Relaxed structures from a DFT study of the Σ77 (8-23)[11-2] symmetric tilt grain boundary in CsCl-type NiAl

They can include metastable forms and reference structures, such as a clean host or a free molecule. Learned potentials proposed many of the starting structures, and made any amorphous part.

One form of the boundary (76 Al and 76 Ni atoms), relaxed in r2SCAN:
152
Lattice="7.0148 0 0 -1.1691 10.259 0 0 0 25.5261" pbc="T T T"
Al 2.911 2.92 0.089
Ni 5.258 9.959 0.173
Al 1.738 6.766 0.438
Ni 5.248 3.566 0.626
Al 1.75 0.323 0.741
Ni 4.074 7.406 0.906
Al 0.558 4.242 1.064
Ni 4.065 1.046 1.198
Al -0.582 8.119 1.364
Ni 2.895 4.917 1.606
Al 6.453 1.684 1.654
Ni 1.744 8.743 1.956
Ni 1.74 2.326 2.127
Al 5.214 5.557 2.063
Al 4.119 9.428 2.263
Ni 0.537 6.281 2.536
Al 4.051 3.007 2.762
Ni -0.555 10.085 2.959
Ni 6.395 3.653 3.186
Al 2.948 6.85 3.173
Al 2.929 0.539 3.375
Ni 5.299 7.661 3.41
Ni 5.365 1.107 3.636
Al 1.71 4.327 3.609
Al 0.593 8.232 4.193
Al 0.638 1.826 4.348
Ni 2.992 8.952 4.306
Ni 3.913 4.851 4.388
Al 6.233 5.727 4.532
Al 5.253 9.572 5.16
Al 5.334 2.965 5.324
Ni 1.778 0.01 5.551
Ni 4.057 0.861 5.556
Ni 0.541 3.941 5.572
Ni 4.207 7.103 5.561
Al 1.855 6.209 5.839
Al 2.71 2.739 6.156
Al 2.881 8.948 6.664
Ni 0.518 1.823 6.842
Ni -0.49 5.854 6.782
Al 4.168 5.082 6.903
Ni 0.592 8.197 7.01
Al 5.291 1.185 7.434
Ni 1.782 4.496 7.617
Al 5.259 7.681 7.621
Ni 2.913 0.601 7.776
Al 6.458 3.741 7.914
Ni 2.944 6.944 8.032
Al -0.564 10.096 8.128
Ni 4.05 3.123 8.398
Al 0.653 6.358 8.71
Ni 4.067 9.449 8.842
Al 1.755 2.436 8.924
Ni 5.303 5.627 9.096
Al 1.738 8.823 9.216
Ni 6.466 1.761 9.409
Al 2.962 4.983 9.613
Ni -0.609 8.197 9.747
Al 4.077 1.11 9.908
Ni 0.602 4.304 10.102
Al 4.091 7.467 10.232
Ni 1.755 0.423 10.332
Al 5.273 3.621 10.533
Ni 1.779 6.849 10.764
Al 5.258 10.041 10.872
Ni 2.94 2.978 11.082
Al -0.564 6.18 11.234
Ni 2.924 9.351 11.38
Al 0.607 2.3 11.535
Ni 4.132 5.484 11.702
Al 0.59 8.694 11.854
Ni 5.267 1.645 12.011
Al 1.776 4.846 12.218
Ni 5.251 8.041 12.349
Al 2.936 0.971 12.512
Ni 6.439 4.164 12.659
Ni 0.587 0.3 12.937
Al 2.935 7.339 12.852
Al 4.107 3.493 13.201
Ni 0.598 6.693 13.389
Al 4.096 9.936 13.505
Ni 1.772 2.853 13.669
Al 5.288 6.017 13.827
Ni 1.78 9.213 13.961
Al 6.427 2.14 14.127
Ni 2.95 5.342 14.369
Al -0.607 8.575 14.417
Ni 4.101 1.516 14.719
Al 0.631 4.702 14.826
Ni 4.105 7.933 14.89
Al 1.727 0.831 15.026
Ni 5.308 3.978 15.299
Al 1.795 7.252 15.525
Ni 6.401 0.174 15.722
Al 2.898 3.409 15.936
Ni -0.549 6.606 15.949
Al 2.916 9.72 16.138
Ni 0.547 2.598 16.173
Al 4.136 5.932 16.373
Ni 0.481 9.152 16.399
Al 5.253 2.027 16.956
Ni 2.854 1.307 17.069
Al 5.207 8.433 17.111
Ni 1.932 5.408 17.151
Al -0.388 4.532 17.295
Al 0.592 0.688 17.923
Al 0.512 7.294 18.087
Ni 1.639 3.156 18.324
Ni 5.304 6.318 18.335
Ni 1.788 9.398 18.319
Ni 4.068 10.249 18.314
Al 3.991 4.05 18.602
Al 3.136 7.52 18.92
Al 2.965 1.311 19.427
Ni 6.336 4.405 19.545
Ni 5.328 8.436 19.605
Al 1.678 5.177 19.666
Ni 5.253 2.062 19.773
Al 0.554 9.074 20.197
Al 0.587 2.578 20.384
Ni 4.064 5.763 20.38
Ni 2.933 9.658 20.539
Al -0.612 6.518 20.677
Ni 2.901 3.315 20.795
Al 6.409 0.163 20.891
Ni 1.796 7.136 21.161
Al 5.193 3.901 21.473
Ni 1.778 0.81 21.605
Al 4.091 7.823 21.687
Ni 0.542 4.632 21.859
Al 4.108 1.436 21.979
Ni -0.62 8.498 22.172
Al 2.884 5.276 22.376
Ni 6.455 2.062 22.51
Al 1.769 9.149 22.671
Ni 5.244 5.955 22.865
Al 1.755 2.792 22.995
Ni 4.091 9.836 23.095
Al 0.573 6.638 23.296
Ni 4.067 3.41 23.527
Al 0.587 0.218 23.635
Ni 2.905 7.281 23.845
Al 6.41 4.079 23.997
Ni 2.921 0.908 24.143
Al 5.239 7.959 24.298
Ni 1.713 4.775 24.465
Al 5.255 1.565 24.617
Ni 0.579 8.614 24.775
Al 4.07 5.413 24.981
Ni 0.595 2.218 25.112
Al 2.91 9.288 25.275
Ni -0.594 6.095 25.422

One form of the boundary (74 Al and 74 Ni atoms), relaxed in r2SCAN:
148
Lattice="7.0148 0 0 -1.1691 10.259 0 0 0 24.8834" pbc="T T T"
Al 3.149 3.069 0.042
Ni 5.483 10.082 0.175
Al 1.933 6.902 0.492
Ni 5.497 3.678 0.58
Al 1.953 0.483 0.736
Ni 4.29 7.549 0.883
Al 0.786 4.403 1.072
Ni 4.284 1.202 1.201
Al -0.349 8.206 1.378
Ni 3.131 5.055 1.592
Al 6.64 1.803 1.699
Ni 1.977 8.932 1.918
Al 5.496 5.708 1.991
Ni 1.968 2.524 2.091
Al 4.352 9.582 2.273
Al 4.303 3.145 2.688
Ni 0.761 6.328 2.718
Ni -0.353 10.154 2.917
Ni -0.394 3.836 3.136
Al 3.107 7.04 3.127
Al 3.144 0.747 3.367
Ni 5.478 7.703 3.386
Al 2.059 4.47 3.72
Ni 5.557 1.212 3.908
Ni 4.39 5.145 4.056
Al 0.862 8.318 4.107
Al 0.823 1.959 4.156
Ni 3.199 9.227 4.286
Al -0.585 6.085 5.01
Al 5.501 9.502 5.124
Al 5.341 3.205 5.205
Ni 1.959 0.11 5.375
Ni 1.801 6.298 5.424
Ni 4.158 7.217 5.381
Ni 0.572 3.984 5.458
Al 2.541 2.448 6.079
Ni 0.103 1.654 6.399
Al 2.501 8.688 6.42
Al 3.845 5.061 6.485
Ni 0.148 8.111 6.521
Al 4.886 0.887 6.632
Ni 1.729 4.367 7.394
Al 5.053 7.503 7.431
Ni 2.773 0.454 7.625
Al 6.357 3.689 7.617
Ni 2.778 6.783 7.833
Al -0.762 10.004 7.836
Ni 4.02 2.982 7.899
Al 0.395 6.21 8.08
Ni 3.815 9.361 8.484
Al 1.544 2.302 8.616
Ni 5.088 5.455 8.79
Ni 6.164 1.581 8.917
Al 1.505 8.664 8.919
Al 2.812 4.802 9.35
Ni -0.797 8.034 9.419
Al 3.89 1.015 9.609
Ni 0.422 4.228 9.735
Al 3.887 7.341 9.935
Ni 1.547 0.303 10.026
Al 5.082 3.451 10.183
Ni 1.542 6.695 10.339
Al 5.051 9.911 10.525
Ni 2.721 2.831 10.82
Al 6.236 6.04 10.877
Ni 2.731 9.215 11.054
Al 0.365 2.166 11.159
Ni 3.929 5.313 11.413
Al 0.377 8.561 11.527
Ni 5.047 1.513 11.722
Al 1.551 4.714 11.882
Ni 5.039 7.892 12.034
Al 2.713 0.817 12.195
Ni 6.231 4.023 12.279
Al 2.697 7.19 12.484
Ni 0.363 0.177 12.616
Al 3.913 3.357 12.934
Ni 0.348 6.581 13.022
Al 3.893 9.776 13.177
Ni 1.556 2.711 13.325
Al 5.06 5.856 13.513
Ni 1.562 9.057 13.643
Al 6.195 2.053 13.82
Ni 2.715 5.204 14.033
Al -0.794 8.456 14.141
Ni 3.869 1.327 14.36
Al 0.35 4.551 14.433
Ni 3.878 7.735 14.532
Al 1.494 0.677 14.715
Al 1.542 7.115 15.13
Ni 5.085 3.931 15.16
Ni 6.199 0.105 15.359
Al 2.739 3.219 15.569
Ni 6.239 6.423 15.577
Ni 0.368 2.556 15.828
Al 2.702 9.512 15.809
Al 3.786 5.79 16.162
Ni 0.289 9.047 16.35
Al 4.984 1.941 16.549
Ni 1.455 5.114 16.498
Al 5.023 8.3 16.598
Ni 2.647 1.032 16.728
Al 6.43 4.174 17.452
Al 0.344 0.757 17.566
Al 0.504 7.054 17.647
Ni 1.688 3.042 17.823
Ni 3.886 10.149 17.817
Ni 4.045 3.961 17.866
Ni 5.274 6.275 17.9
Al 3.305 7.811 18.521
Ni 5.743 8.605 18.841
Al 3.345 1.571 18.861
Al 2.001 5.198 18.927
Ni 5.698 2.148 18.963
Al 0.959 9.373 19.074
Ni 4.117 5.892 19.836
Al 0.793 2.756 19.872
Al -0.511 6.57 20.058
Ni 3.073 9.805 20.066
Al 6.607 0.255 20.278
Ni 3.068 3.476 20.275
Ni 1.826 7.277 20.341
Al 5.451 4.049 20.522
Ni 2.031 0.898 20.925
Al 4.302 7.957 21.058
Ni 0.758 4.804 21.231
Al 4.34 1.595 21.361
Ni -0.318 8.678 21.359
Al 3.034 5.457 21.792
Ni 6.643 2.225 21.861
Al 1.955 9.244 22.051
Ni 5.424 6.031 22.177
Al 1.959 2.918 22.377
Ni 4.299 9.956 22.468
Al 0.764 6.809 22.625
Ni 4.304 3.564 22.78
Al 0.795 0.348 22.967
Al -0.39 4.219 23.319
Ni 3.124 7.428 23.262
Ni 3.114 1.044 23.496
Al 5.48 8.093 23.601
Ni 1.917 4.946 23.855
Al 5.469 1.698 23.968
Ni 0.799 8.746 24.163
Al 4.294 5.545 24.324
Ni 0.806 2.367 24.475
Al 3.133 9.442 24.637
Ni -0.385 6.236 24.721

One form of the boundary (70 Al and 70 Ni atoms), relaxed in r2SCAN:
140
Lattice="7.0148 0 0 -1.1691 10.259 0 0 0 23.5419" pbc="T T T"
Ni 3.27 9.545 0.148
Al -0.233 6.337 0.237
Ni 3.298 3.1 0.404
Al 5.615 10.204 0.598
Ni 2.098 7.008 0.679
Al 5.619 3.831 0.88
Ni 2.108 0.572 1.011
Al 4.445 7.684 1.212
Ni 0.95 4.486 1.366
Al 4.43 1.238 1.609
Ni -0.225 8.337 1.731
Al 3.265 5.139 1.859
Ni -0.219 1.946 2.032
Al 2.088 9.019 2.233
Ni 5.618 5.845 2.328
Al 2.152 2.581 2.479
Ni 4.436 9.617 2.773
Al 0.919 6.476 2.858
Ni 4.468 3.27 2.97
Al 0.928 0.075 3.215
Ni 3.272 7.162 3.279
Al -0.208 3.99 3.461
Ni 3.229 0.674 3.886
Al 5.627 7.764 3.898
Ni 2.104 4.576 4.014
Al 5.612 1.367 4.127
Ni 0.928 8.515 4.343
Al 4.473 5.316 4.397
Ni 0.988 2.154 4.483
Al 3.266 9.089 4.955
Al 3.283 2.735 5.109
Ni -0.257 5.88 5.14
Al 2.087 6.579 5.28
Ni 5.577 9.719 5.342
Ni 5.584 3.403 5.385
Ni 4.474 7.229 6.086
Al 2.307 0.232 6.32
Ni 4.633 0.961 6.364
Al -0.056 1.628 6.447
Al 1.138 4.106 6.387
Ni 3.469 4.818 6.442
Al -0.095 7.954 6.491
Ni 6.128 3.571 7.617
Al 2.657 6.745 7.699
Al 3.776 2.836 7.761
Al 3.886 9.2 7.802
Ni -0.761 9.953 7.774
Ni 0.327 6.01 7.886
Ni 1.367 2.178 8.294
Al 4.927 5.498 8.312
Ni 1.365 8.569 8.538
Ni 3.555 0.671 8.784
Al 5.942 1.47 8.807
Ni 2.544 4.631 8.882
Al 6.096 7.902 9.082
Al 0.283 4.067 9.492
Ni 3.764 7.36 9.65
Al 1.417 0.19 9.811
Ni 4.918 3.46 9.915
Al 1.401 6.59 10.062
Ni 4.922 9.764 10.17
Al 2.607 2.646 10.344
Ni 6.061 5.953 10.518
Al 2.554 9.183 10.646
Ni 0.212 2.023 10.902
Al 3.723 5.282 10.997
Al 4.882 1.382 11.318
Ni 0.251 8.436 11.261
Ni 1.439 4.562 11.515
Al 4.914 7.805 11.71
Ni 2.575 0.714 11.919
Al 6.079 3.922 12.008
Ni 2.548 7.159 12.175
Al 0.231 0.055 12.369
Ni 3.748 3.251 12.45
Al 0.226 6.428 12.65
Ni 3.738 9.687 12.782
Al 1.401 2.575 12.983
Ni 4.896 5.773 13.136
Al 1.415 9.021 13.38
Ni 6.07 1.922 13.502
Al 2.581 5.12 13.63
Ni 6.065 8.313 13.803
Al 3.757 1.24 14.004
Ni 0.227 4.414 14.099
Al 3.694 7.678 14.25
Ni 1.41 0.642 14.544
Al 4.927 3.784 14.629
Ni 1.377 6.989 14.741
Al 4.918 10.184 14.985
Ni 2.574 3.097 15.05
Al 6.053 6.269 15.232
Al 0.218 2.495 15.669
Ni 2.617 9.585 15.657
Ni 3.742 5.683 15.785
Al 0.233 8.892 15.898
Ni 4.918 1.744 16.114
Al 1.372 4.943 16.168
Ni 4.858 8.105 16.254
Al 2.579 1.17 16.726
Ni 6.103 4.379 16.911
Al 2.562 7.524 16.88
Ni 0.268 0.54 17.113
Al 3.758 3.68 17.051
Ni 0.262 6.856 17.156
Ni 1.371 3.03 17.857
Ni 1.213 9.298 18.135
Al 3.539 10.027 18.091
Ni 2.377 5.441 18.213
Al 4.708 6.153 18.158
Al 5.901 8.631 18.218
Al 5.941 2.305 18.262
Ni -0.283 6.688 19.388
Ni 6.607 0.306 19.545
Al 3.188 3.514 19.47
Al 2.07 7.423 19.532
Al 1.96 1.059 19.573
Ni 5.519 4.249 19.657
Al 0.919 4.761 20.083
Ni 4.479 8.081 20.065
Ni 4.481 1.69 20.309
Al -0.097 8.789 20.578
Ni 2.291 9.588 20.555
Ni 3.301 5.628 20.653
Al -0.25 2.357 20.853
Al 5.563 6.192 21.263
Ni 2.082 2.899 21.421
Al 4.429 10.069 21.582
Ni 0.928 6.799 21.686
Al 4.445 3.669 21.833
Ni 0.924 0.495 21.941
Al 3.238 7.613 22.115
Ni -0.215 4.306 22.289
Al 3.292 1.076 22.417
Ni 5.634 8.236 22.673
Al 2.123 4.977 22.768
Ni 5.595 1.823 23.032
Al 0.963 8.877 23.089
Ni 4.406 5.697 23.286
Al 0.931 2.454 23.481

One form of the boundary (70 Al and 70 Ni atoms), relaxed in r2SCAN:
140
Lattice="7.0148 0 0 -1.1691 10.259 0 0 0 23.5222" pbc="T T T"
Al -0.27 4.066 0.252
Ni 3.254 0.874 0.421
Al 5.633 7.839 0.591
Ni 2.077 4.678 0.767
Al 5.611 1.51 0.87
Ni 0.921 8.632 1.031
Al 4.436 5.367 1.133
Ni 0.892 2.273 1.372
Al 3.32 9.22 1.442
Al 3.263 2.836 1.859
Ni -0.335 5.896 1.939
Ni 5.594 9.828 2.049
Al 2.025 6.689 2.057
Ni 5.576 3.497 2.358
Al 2.072 0.438 2.544
Ni 4.41 7.321 2.684
Ni 4.518 0.951 2.978
Al 1.05 4.149 3.115
Ni 3.42 4.868 3.165
Al -0.174 7.953 3.199
Al 6.777 1.675 3.439
Ni 2.147 8.824 3.357
Al 4.357 9.25 4.328
Al 4.177 2.894 4.449
Al 2.777 6.792 4.468
Ni -0.374 9.967 4.454
Ni 0.434 6.009 4.623
Ni 1.736 2.172 4.742
Al 5.09 5.436 4.825
Al 3.412 0.404 5.058
Ni 5.769 1.274 5.508
Ni 2.59 4.562 5.552
Ni 1.361 8.435 5.568
Al -0.891 7.817 5.833
Al 0.204 3.793 5.862
Ni 3.826 7.239 6.445
Al 1.347 0.167 6.616
Ni 4.947 3.423 6.651
Al 1.455 6.425 6.815
Al 2.622 2.586 7.001
Ni 4.945 9.606 6.96
Ni 6.115 5.757 7.112
Al 2.599 9.083 7.464
Ni 0.196 2.006 7.571
Al 3.751 5.17 7.725
Al 4.916 1.3 7.95
Ni 0.272 8.334 7.966
Ni 1.386 4.416 8.105
Al 4.973 7.668 8.463
Ni 2.585 0.682 8.636
Al 6.085 3.838 8.73
Ni 2.608 7.044 8.911
Al -0.944 10.233 9.071
Ni 3.756 3.142 9.17
Al 0.251 6.311 9.338
Ni 3.758 9.595 9.543
Al 1.378 2.514 9.668
Ni 4.921 5.666 9.911
Al 1.427 8.914 10.053
Ni 6.066 1.82 10.236
Al 2.585 5.022 10.312
Ni -0.887 8.201 10.518
Al 3.758 1.164 10.692
Ni 0.24 4.362 10.824
Al 3.773 7.556 11.014
Ni 1.378 0.531 11.163
Al 4.943 3.7 11.365
Ni 1.427 6.904 11.438
Ni 2.572 3.049 11.737
Al 4.933 10.051 11.689
Al 6.115 6.193 12.013
Ni 2.592 9.385 12.182
Al 0.213 2.42 12.352
Ni 3.768 5.581 12.528
Al 0.235 8.749 12.631
Ni 4.925 1.627 12.792
Al 1.41 4.892 12.894
Ni 4.954 7.986 13.133
Al 2.525 1.039 13.203
Al 2.583 7.423 13.62
Ni 6.181 4.363 13.7
Ni 0.252 0.431 13.81
Al 3.821 3.571 13.818
Ni 0.27 6.762 14.119
Al 3.773 9.822 14.305
Ni 1.436 2.938 14.445
Ni 1.328 9.308 14.739
Ni 2.425 5.391 14.926
Al 4.796 6.11 14.876
Al 6.019 2.306 14.96
Ni 3.698 1.435 15.118
Al -0.931 8.584 15.2
Al 1.489 1.009 16.09
Ni 6.22 0.292 16.215
Al 3.069 3.467 16.229
Al 1.669 7.365 16.21
Ni 5.411 4.25 16.384
Ni 4.11 8.087 16.503
Al 0.756 4.823 16.587
Al 2.434 9.855 16.82
Ni 4.484 1.824 17.33
Ni 3.255 5.697 17.313
Ni 0.077 8.985 17.27
Al -0.278 2.442 17.595
Al 5.642 6.466 17.623
Ni 2.02 3.02 18.206
Ni 0.898 6.836 18.412
Al 4.498 10.092 18.377
Al 4.391 3.834 18.576
Ni 0.901 0.653 18.721
Al 3.224 7.673 18.762
Ni -0.269 4.502 18.873
Al 3.247 1.176 19.225
Ni 5.65 8.253 19.333
Al 2.095 5.089 19.486
Ni 5.574 1.925 19.727
Al 0.929 8.959 19.711
Ni 4.459 5.843 19.867
Al 0.873 2.591 20.224
Ni 3.261 9.577 20.397
Al -0.24 6.421 20.491
Ni 3.238 3.215 20.672
Al 6.79 0.026 20.832
Ni 2.089 7.117 20.931
Al 5.594 3.948 21.099
Ni 2.087 0.664 21.304
Al 4.467 7.745 21.429
Ni 0.924 4.593 21.672
Al 4.419 1.345 21.814
Ni -0.221 8.439 21.997
Al 3.26 5.237 22.073
Ni 6.733 2.058 22.279
Al 2.088 9.095 22.453
Ni 5.605 5.897 22.585
Al 2.073 2.703 22.775
Ni 4.468 9.728 22.924
Al 0.903 6.559 23.126
Ni 4.418 3.355 23.199
Al 0.913 0.208 23.45
Ni 3.274 7.21 23.498

The cleaved cell (76 Al and 76 Ni atoms), relaxed in r2SCAN:
152
Lattice="7.0148 0 0 -1.1691 10.259 0 0 0 38.5261" pbc="T T F"
Ni 0.792 4.043 6.528
Ni 4.066 7.014 6.579
Al 1.75 6.354 6.852
Al 2.79 2.585 7.23
Ni -0.579 5.908 7.417
Al 2.907 8.908 7.487
Ni 0.614 1.943 7.842
Al 4.156 5.037 7.774
Al 5.289 1.245 8.1
Ni 0.663 8.222 8.099
Al 5.296 7.718 8.446
Ni 1.879 4.45 8.503
Ni 2.978 0.548 8.563
Al 6.456 3.808 8.661
Ni 2.959 6.927 9.014
Al -0.543 10.152 9.03
Ni 4.112 3.094 9.266
Al 0.604 6.305 9.496
Ni 4.088 9.508 9.61
Al 1.793 2.411 9.857
Ni 5.281 5.637 9.933
Al 1.775 8.832 10.121
Ni 6.435 1.796 10.221
Al 2.975 4.957 10.511
Ni -0.593 8.203 10.606
Al 4.097 1.103 10.744
Ni 0.59 4.302 10.924
Al 4.11 7.503 11.087
Ni 1.767 0.418 11.266
Al 5.281 3.63 11.395
Ni 1.785 6.828 11.603
Al 5.258 10.057 11.704
Ni 2.954 2.953 11.973
Al -0.562 6.179 12.07
Ni 2.931 9.365 12.257
Al 0.598 2.311 12.386
Ni 4.135 5.491 12.573
Al 0.597 8.682 12.715
Ni 5.272 1.648 12.873
Al 1.774 4.837 13.066
Ni 5.254 8.053 13.188
Al 2.947 0.972 13.392
Ni 6.436 4.174 13.521
Al 2.939 7.343 13.701
Ni 0.586 0.307 13.796
Al 4.115 3.497 14.066
Ni 0.609 6.688 14.225
Al 4.105 9.938 14.362
Ni 1.778 2.857 14.526
Al 5.295 6.029 14.678
Ni 1.789 9.212 14.821
Al 6.436 2.15 14.981
Ni 2.958 5.349 15.223
Al -0.598 8.574 15.264
Ni 4.119 1.521 15.587
Al 0.64 4.708 15.677
Ni 4.114 7.935 15.742
Al 1.741 0.838 15.89
Ni 5.315 3.99 16.151
Al 1.8 7.253 16.373
Ni 6.414 0.182 16.559
Al 2.906 3.415 16.788
Ni -0.546 6.61 16.798
Ni 0.56 2.608 17.022
Al 2.925 9.721 16.993
Al 4.142 5.939 17.224
Ni 0.488 9.153 17.245
Al 5.274 2.037 17.814
Ni 2.881 1.318 17.936
Ni 1.941 5.415 18.01
Al 5.213 8.44 17.957
Al -0.379 4.542 18.144
Al 0.604 0.684 18.764
Al 0.51 7.301 18.936
Ni 1.637 3.158 19.178
Ni 5.306 6.321 19.189
Ni 1.789 9.401 19.174
Ni 4.067 10.254 19.167
Al 3.988 4.055 19.457
Al 3.134 7.513 19.76
Al 2.951 1.311 20.292
Ni 6.337 4.403 20.39
Ni 5.32 8.444 20.445
Al 1.677 5.182 20.517
Ni 5.242 2.062 20.615
Al 0.544 9.079 21.047
Al 0.58 2.574 21.233
Ni 4.061 5.768 21.235
Ni 2.922 9.655 21.392
Al -0.616 6.523 21.524
Al 6.398 0.161 21.746
Ni 2.894 3.318 21.662
Ni 1.79 7.147 22.018
Al 5.189 3.901 22.314
Ni 1.761 0.806 22.463
Al 4.088 7.827 22.534
Ni 0.543 4.632 22.699
Al 4.098 1.429 22.83
Ni -0.625 8.503 23.03
Al 2.876 5.28 23.227
Ni 6.444 2.055 23.35
Al 1.754 9.155 23.53
Ni 5.238 5.961 23.7
Al 1.742 2.791 23.848
Ni 4.086 9.827 23.961
Al 0.563 6.64 24.143
Ni 4.057 3.405 24.36
Al 0.572 0.22 24.504
Ni 2.889 7.288 24.678
Al 6.411 4.085 24.813
Ni 2.901 0.911 24.986
Al 5.228 7.955 25.15
Ni 1.703 4.782 25.317
Al 5.244 1.544 25.461
Ni 0.559 8.607 25.646
Al 4.054 5.417 25.814
Ni 0.569 2.24 25.964
Al 2.9 9.291 26.126
Ni -0.614 6.085 26.252
Al 2.89 2.915 26.459
Ni 5.252 9.932 26.598
Al 1.715 6.762 26.816
Ni 5.264 3.555 26.895
Al 1.743 0.354 27.104
Ni 4.053 7.41 27.263
Al 0.556 4.243 27.469
Ni 4.067 1.032 27.583
Al -0.609 8.061 27.785
Al 6.434 1.697 28.038
Ni 2.885 4.935 27.961
Ni 1.721 8.76 28.283
Al 5.261 5.556 28.375
Ni 1.717 2.368 28.559
Al 4.087 9.406 28.702
Al 4.08 3.046 28.966
Ni 0.581 6.22 28.981
Ni -0.599 10.067 29.189
Al 2.911 6.886 29.532
Al 2.953 0.583 29.745
Ni 6.461 3.631 29.68
Ni 5.236 7.563 29.937
Ni 5.346 1.19 30.065
Al 1.803 4.326 30.133
Ni 4.139 4.971 30.398
Al 0.581 8.196 30.457
Ni 2.934 8.974 30.733
Al 0.613 1.785 30.75
Al 6.318 5.665 30.944
Al 5.223 9.638 31.365
Al 4.702 3.003 31.563
Ni 0.643 10.205 31.657
Ni 4.056 0.753 31.998

The cleaved cell (76 Al and 76 Ni atoms), relaxed in r2SCAN:
152
Lattice="7.0148 0 0 -1.1691 10.259 0 0 0 38.5261" pbc="T T F"
Ni -0.466 5.864 6.681
Al 4.201 5.19 6.968
Ni 0.645 8.267 7.248
Al 5.179 1.219 7.342
Ni 1.857 4.614 7.514
Al 5.307 7.697 7.517
Al 6.5 3.783 7.803
Ni 2.984 0.505 7.879
Ni 3.002 6.995 8.108
Al -0.553 10.165 8.11
Ni 4.129 3.13 8.325
Al 0.668 6.345 8.624
Al 1.805 2.468 8.699
Ni 4.124 9.49 8.677
Ni 5.321 5.657 9.111
Al 1.809 8.838 9.226
Ni 6.478 1.793 9.283
Al 2.976 4.991 9.552
Ni -0.59 8.192 9.743
Al 4.105 1.132 9.881
Ni 0.609 4.302 10.016
Al 4.115 7.515 10.182
Ni 1.742 0.484 10.292
Al 5.278 3.629 10.473
Ni 1.79 6.857 10.719
Al 5.256 10.068 10.781
Ni 2.929 2.987 11
Al -0.547 6.184 11.188
Ni 2.947 9.378 11.363
Al 0.6 2.327 11.45
Ni 4.134 5.501 11.67
Al 0.608 8.731 11.8
Ni 5.269 1.658 11.984
Al 1.781 4.851 12.15
Ni 5.272 8.07 12.293
Al 2.939 0.998 12.455
Ni 6.441 4.174 12.608
Al 2.954 7.359 12.799
Ni 0.592 0.336 12.862
Al 4.106 3.509 13.133
Ni 0.618 6.716 13.309
Al 4.116 9.956 13.456
Ni 1.768 2.872 13.607
Al 5.305 6.04 13.77
Ni 1.8 9.236 13.908
Al 6.439 2.163 14.076
Ni 2.967 5.361 14.301
Al -0.584 8.601 14.356
Ni 4.115 1.538 14.655
Al 0.646 4.726 14.763
Ni 4.131 7.957 14.833
Al 1.739 0.854 14.964
Ni 5.32 4.004 15.236
Al 1.81 7.274 15.459
Ni 6.419 0.195 15.663
Al 2.909 3.43 15.871
Ni -0.536 6.628 15.884
Ni 0.561 2.622 16.115
Al 2.933 9.742 16.081
Al 4.149 5.954 16.31
Ni 0.5 9.177 16.335
Al 5.268 2.047 16.891
Ni 2.874 1.331 17.007
Al 5.225 8.455 17.049
Ni 1.941 5.429 17.084
Al -0.379 4.554 17.23
Al 0.609 0.705 17.86
Al 0.523 7.317 18.021
Ni 5.25 0.011 18.262
Ni 1.655 3.177 18.264
Ni 5.316 6.338 18.276
Ni 1.804 9.415 18.259
Al 4.005 4.077 18.54
Al 3.151 7.538 18.861
Al 2.98 1.327 19.365
Ni 6.355 4.429 19.482
Ni 5.344 8.459 19.539
Al 1.694 5.198 19.603
Ni 5.269 2.088 19.692
Al 0.569 9.086 20.137
Al 0.6 2.595 20.321
Ni 4.081 5.783 20.322
Ni 2.943 9.672 20.481
Al -0.597 6.539 20.615
Ni 2.915 3.331 20.733
Al 6.419 0.183 20.831
Ni 1.813 7.149 21.109
Al 5.21 3.916 21.405
Ni 1.789 0.823 21.538
Al 4.107 7.842 21.626
Ni 0.56 4.648 21.797
Al 4.125 1.45 21.912
Ni -0.606 8.516 22.118
Al 2.899 5.288 22.313
Ni 6.472 2.08 22.454
Al 1.779 9.166 22.611
Ni 5.254 5.973 22.799
Al 1.769 2.803 22.928
Ni 4.105 9.853 23.035
Al 0.579 6.651 23.235
Ni 4.083 3.421 23.452
Al 0.599 0.233 23.579
Ni 2.907 7.293 23.773
Al 6.421 4.094 23.926
Ni 2.937 0.92 24.069
Al 5.244 7.974 24.24
Ni 1.722 4.788 24.394
Al 5.27 1.573 24.556
Ni 0.587 8.619 24.716
Al 4.072 5.429 24.91
Ni 0.607 2.24 25.047
Al 2.931 9.303 25.202
Ni -0.604 6.103 25.352
Al 2.931 2.932 25.531
Ni 5.279 9.967 25.662
Al 1.73 6.77 25.902
Ni 5.254 3.583 26.064
Al 1.764 0.342 26.183
Ni 4.061 7.408 26.371
Al 0.558 4.253 26.527
Ni 4.086 1.05 26.671
Al -0.586 8.084 26.847
Al 6.431 1.703 27.124
Ni 2.899 4.931 27.056
Ni 1.769 8.776 27.358
Ni 1.758 2.36 27.549
Al 5.24 5.58 27.529
Al 4.152 9.425 27.739
Ni 0.556 6.232 28.029
Al 4.066 3.036 28.182
Ni -0.554 10.061 28.313
Al 2.908 6.892 28.617
Ni 6.361 3.707 28.664
Al 2.936 0.62 28.856
Ni 5.285 7.563 29.002
Al 1.743 4.294 29.089
Ni 5.325 1.129 29.18
Al 0.581 8.219 29.491
Al 0.603 1.829 29.6
Ni 4.098 4.987 29.664
Ni 2.968 9.067 29.732
Al -0.649 5.702 30.226
Al 5.215 9.504 30.574
Al 5.114 3.039 30.837
Ni 3.825 7.111 30.941
Ni 0.601 10.183 30.864
Ni 0.552 3.78 31.082
Ni 4.139 0.803 31.265
Al 2.268 5.418 31.423
Ni 6.719 1.401 31.605
Al 2.221 2.161 31.74
Al 2.209 8.629 31.845
